Relaxed structures: Al0.4375Ga0.5625As/Al0.1875Ga0.8125As0.5625Sb0.4375 on GaAs(001)

Each layer is strained to the substrate's lattice, and an alloy is one quasirandom cell.

A superlattice of the two layers (Al14As37Ga34Sb11), relaxed in r2SCAN:
96
Lattice="7.9917 0 0 0 7.9917 0 0 0 35.1075" pbc="T T T"
Al 0 0.087 0.673
Al 7.971 3.918 0.691
Ga 3.994 7.991 0.749
Ga 4.029 3.993 0.771
As 1.978 0.018 2.128
As 6.012 0.016 2.131
As 1.985 3.982 2.117
As 6.018 3.98 2.166
Ga 1.981 5.991 3.529
Ga 6.01 6 3.545
Al 2.001 2.004 3.557
Ga 5.992 1.991 3.581
As 3.993 5.996 4.939
As 0.007 1.993 4.977
As 3.991 1.998 4.975
As 0.003 5.998 4.972
Ga 3.997 4.005 6.374
Ga 7.991 3.998 6.38
Al 0.002 7.99 6.388
Ga 3.996 7.984 6.376
As 2.001 3.997 7.796
As 5.991 3.996 7.797
As 1.999 7.99 7.794
As 5.993 7.99 7.796
Al 1.999 1.995 9.204
Al 5.992 1.996 9.213
Al 1.998 5.996 9.201
Ga 5.99 5.993 9.213
As 0.004 1.995 10.625
As 3.991 1.995 10.62
As 0.006 5.996 10.62
As 3.989 5.995 10.62
Al 0.012 4.001 12.03
Ga 3.988 3.997 12.03
Al 0.001 7.986 12.041
Ga 3.997 7.989 12.044
As 5.993 3.998 13.418
As 2.001 3.999 13.464
As 1.998 7.989 13.461
As 5.993 7.986 13.455
Ga 5.99 2.016 14.839
Al 2.003 1.995 14.872
Ga 2.012 5.997 14.891
Ga 5.976 5.97 14.854
As 4.013 2.007 16.269
As 7.977 2.007 16.261
As 4.014 5.986 16.315
As 7.971 5.981 16.268
Al 7.895 0.001 17.647
Ga 4.083 0.026 17.695
Ga 4.004 3.972 17.728
Ga 7.985 3.994 17.696
As 1.985 3.966 19.126
As 6.008 3.983 19.132
Sb 1.984 0.012 19.198
As 6.014 0.024 19.185
Ga 5.997 5.971 20.541
Ga 6.053 2.038 20.622
Ga 2.005 5.858 20.622
Ga 1.926 2.116 20.704
As 7.968 2.089 22.15
Sb 4.008 2.055 22.228
Sb 4.02 5.918 22.209
Sb 7.976 5.95 22.196
Al 0.003 0.148 23.583
Ga 3.989 7.974 23.733
Ga 7.974 3.907 23.805
Ga 4.009 3.992 23.941
Sb 1.952 0.035 25.291
Sb 6.036 0.027 25.284
As 1.959 3.952 25.295
As 6.031 3.951 25.297
Ga 6.095 5.879 26.748
Ga 1.891 5.896 26.764
Al 1.999 2.099 26.885
Ga 5.992 2.096 26.855
As 7.978 2.049 28.277
As 4.013 2.069 28.288
As 7.975 5.935 28.275
Sb 4.006 5.951 28.281
Al 7.906 0 29.607
Ga 4.093 0.117 29.728
Ga 7.986 3.988 29.771
Ga 3.999 3.904 29.881
Sb 1.973 0.028 31.197
As 6.045 0.04 31.181
As 1.962 3.939 31.243
As 6.028 3.963 31.239
Ga 5.997 6.008 32.57
Ga 6.097 1.991 32.695
Ga 2.005 5.896 32.658
Ga 1.884 2.063 32.793
Sb 4.014 2.008 34.249
Sb 4.024 5.979 34.24
Sb 7.97 5.989 34.226
As 7.96 2.011 34.283
